Relaxed structures: P-3m1 SnS2(0001) on Imm2 SrSi6N8(110)

5 cells of SnS2(0001) on 2 of SrSi6N8(110), with [1-100] along [1-11]; the film is strained by +3.4% and −2.8% in the plane and +0.0% along its normal. The learned potential PET-MAD placed the film on the substrate, for up to three pairs of terminations. DFT then relaxed up to 6 Å on each side of the interface, with the rest of the substrate held and the rest of the film rigid, and the same atoms of each slab alone.

The interface (64 N, 40 S, 48 Si, 20 Sn and 8 Sr atoms), relaxed in r2SCAN+rVV10:
180
Lattice="2.4033 6.0773 0 -7.21 6.0773 0 0 0 60.48" pbc="T T F"
N -4.198 4.016 6.9
N 0.608 4.016 6.9
Si 0.483 2.407 7.164
Si -1.921 8.485 7.164
Si -4.944 4.966 8.023
Si -0.137 4.966 8.023
N -1.733 4.891 8.337
N -4.136 10.968 8.337
N 0.266 1.736 8.669
N -2.138 7.814 8.669
Si -0.004 0.119 9.149
Si -2.408 6.196 9.149
N -4.128 5.882 9.245
N 0.678 5.882 9.245
Sr -2.336 2.981 10.05
Sr -4.74 9.058 10.05
Si -4.858 5.607 10.829
Si -0.052 5.607 10.829
N -6.548 6.016 10.765
N -1.741 6.016 10.765
N -4.544 4.015 11.264
N 0.263 4.015 11.264
N -4.153 6.812 11.901
N 0.654 6.812 11.901
Si -0.089 0.347 12.251
Si -2.493 6.424 12.251
Si -0.054 3.345 12.759
Si -2.457 9.423 12.759
N 0.646 1.758 12.925
N -1.757 7.835 12.925
N -1.757 3.194 13.109
N -4.16 9.271 13.109
Si -4.861 7.684 13.275
Si -0.054 7.684 13.275
Si -2.495 4.617 13.779
Si -4.898 10.694 13.779
N -4.156 4.217 14.118
N 0.65 4.217 14.118
N -4.539 6.998 14.766
N 0.268 6.999 14.766
Si -4.861 5.415 15.199
Si -0.054 5.415 15.199
N -1.757 5.046 15.292
N -4.16 11.123 15.292
Sr 0 1.981 16.015
Sr -2.404 8.058 16.015
N -4.16 4.993 16.738
N 0.646 4.993 16.738
Si -2.457 4.623 16.831
Si -4.861 10.7 16.831
N -2.136 3.04 17.264
N -4.539 9.117 17.264
N -6.56 5.822 17.912
N -1.753 5.822 17.912
Si -4.898 5.422 18.251
Si -0.092 5.422 18.251
Si -2.457 2.355 18.755
Si -4.861 8.432 18.755
N -4.16 6.845 18.921
N 0.646 6.845 18.921
N 0.646 2.204 19.105
N -1.757 8.281 19.105
Si -0.054 0.616 19.271
Si -2.457 6.693 19.271
Si -0.092 3.626 19.775
Si -2.495 9.704 19.775
N -1.753 3.227 20.114
N -4.156 9.304 20.114
N -6.942 6.008 20.762
N -2.136 6.008 20.762
Si -2.457 4.425 21.195
Si -4.861 10.502 21.195
N -4.16 4.056 21.288
N 0.646 4.056 21.288
Sr -4.807 7.068 22.011
Sr 0 7.068 22.011
N -1.757 4.003 22.734
N -4.16 10.08 22.734
Si -0.054 3.633 22.827
Si -2.457 9.71 22.827
N 0.268 2.05 23.26
N -2.136 8.127 23.26
N -4.156 4.831 23.908
N 0.65 4.831 23.908
Si -2.495 4.432 24.247
Si -4.898 10.509 24.247
Si -0.054 1.365 24.751
Si -2.457 7.442 24.751
N -6.564 5.854 24.917
N -1.757 5.854 24.917
N -4.16 7.29 25.101
N 0.646 7.29 25.101
Si -4.861 5.703 25.267
Si -0.054 5.703 25.267
Si -2.488 2.624 25.809
Si -4.901 8.699 25.766
N 0.64 2.247 26.105
N -1.751 8.338 26.114
N 0.228 5.011 26.762
N -4.556 5.066 26.786
Si -0.081 3.427 27.206
Si -2.463 9.536 27.17
N -4.137 9.073 27.252
N -1.744 2.89 27.36
Sr -0.161 0.155 27.787
Sr -2.486 6.089 28.527
N 0.693 3.095 28.728
N -1.763 9.314 28.787
Si -4.786 9.134 28.86
Si -2.508 2.691 28.965
N -0.065 7.114 29.478
N -4.176 10.598 29.474
Si -5.005 4.31 29.835
N -4.275 7.803 29.754
N -1.751 3.821 29.939
Si -0.152 3.566 30.146
N -4.23 5.323 30.86
Si 0.534 6.424 30.852
Si -4.817 6.866 30.961
N 0.617 4.753 31.089
S 0.108 1.495 31.332
S -0.546 6.672 32.918
S -4.197 7.462 33.131
S -3.533 3.733 33.199
Sn 0.475 4.292 33.197
S -4.274 11.254 33.219
Sn -2.833 5.703 34.602
Sn -3.364 9.523 34.736
Sn -2.386 2.273 34.89
Sn -6.149 6.969 34.994
S -1.413 4.263 35.971
S -2.109 7.735 36.036
S -5.416 9.038 36.044
S 1.318 6.682 36.071
S -4.803 5.317 36.225
S -0.229 2.5 39.108
S -3.594 3.716 39.108
S -0.71 6.147 39.108
S -4.074 7.362 39.108
S -4.555 11.008 39.108
Sn -2.308 2.099 40.569
Sn 0.576 4.53 40.569
Sn -2.789 5.745 40.569
Sn -6.153 6.96 40.569
Sn -3.269 9.391 40.569
S -1.503 4.127 42.03
S -4.868 5.343 42.03
S 1.381 6.558 42.03
S -1.984 7.774 42.03
S -5.349 8.989 42.03
S -0.229 2.5 45.038
S -3.594 3.716 45.038
S -0.71 6.147 45.038
S -4.074 7.362 45.038
S -4.555 11.008 45.038
Sn -2.308 2.099 46.499
Sn 0.576 4.53 46.499
Sn -2.789 5.745 46.499
Sn -6.153 6.96 46.499
Sn -3.269 9.391 46.499
S -1.503 4.127 47.96
S -4.868 5.343 47.96
S 1.381 6.558 47.96
S -1.984 7.774 47.96
S -5.349 8.989 47.96
S -0.202 2.455 50.955
S -3.567 3.671 50.955
S -0.683 6.102 50.955
S -4.048 7.317 50.955
S -4.528 10.963 50.955
Sn -2.282 2.051 52.416
Sn 0.602 4.482 52.416
Sn -2.763 5.698 52.416
Sn -6.128 6.913 52.416
Sn -3.244 9.344 52.416
S -1.476 4.08 53.877
S -4.841 5.295 53.877
S 1.408 6.511 53.877
S -1.957 7.726 53.877
S -5.322 8.942 53.877

The strained slab of P-3m1 SnS2(0001) alone (40 S and 20 Sn atoms), relaxed in r2SCAN+rVV10:
60
Lattice="2.4033 6.0773 0 -7.21 6.0773 0 0 0 34.56" pbc="T T F"
S -0.55 2.275 6.94
S -3.916 3.49 6.939
S -1.031 5.921 6.939
S -4.394 7.136 6.938
S -4.875 10.783 6.939
Sn 0.256 4.303 8.4
Sn -3.109 5.518 8.399
Sn -6.473 6.735 8.4
Sn -0.225 7.949 8.4
Sn -3.59 9.165 8.4
S -1.824 3.899 9.86
S -5.188 5.114 9.86
S 1.06 6.33 9.861
S -2.305 7.546 9.86
S -5.669 8.76 9.859
S -0.522 2.226 12.853
S -3.886 3.442 12.853
S -1.002 5.873 12.853
S -4.367 7.088 12.853
S -4.848 10.735 12.853
Sn 0.283 4.256 14.315
Sn -3.081 5.471 14.315
Sn -6.446 6.687 14.315
Sn -0.197 7.902 14.315
Sn -3.562 9.118 14.315
S -1.796 3.854 15.776
S -5.161 5.069 15.776
S 1.088 6.284 15.776
S -2.277 7.5 15.776
S -5.641 8.715 15.776
S -0.522 2.226 18.783
S -3.886 3.442 18.783
S -1.002 5.873 18.783
S -4.367 7.088 18.783
S -4.848 10.735 18.783
Sn 0.283 4.256 20.244
Sn -3.081 5.471 20.244
Sn -6.446 6.687 20.244
Sn -0.197 7.902 20.244
Sn -3.562 9.118 20.244
S -1.796 3.854 21.705
S -5.161 5.069 21.705
S 1.088 6.284 21.705
S -2.277 7.5 21.705
S -5.641 8.715 21.705
S -0.495 2.181 24.701
S -3.86 3.397 24.701
S -0.976 5.828 24.701
S -4.34 7.043 24.701
S -4.821 10.69 24.701
Sn 0.309 4.208 26.161
Sn -3.056 5.424 26.161
Sn -6.42 6.639 26.161
Sn -0.172 7.855 26.161
Sn -3.536 9.07 26.161
S -1.769 3.806 27.622
S -5.134 5.021 27.622
S 1.115 6.237 27.622
S -2.25 7.452 27.622
S -5.614 8.668 27.622
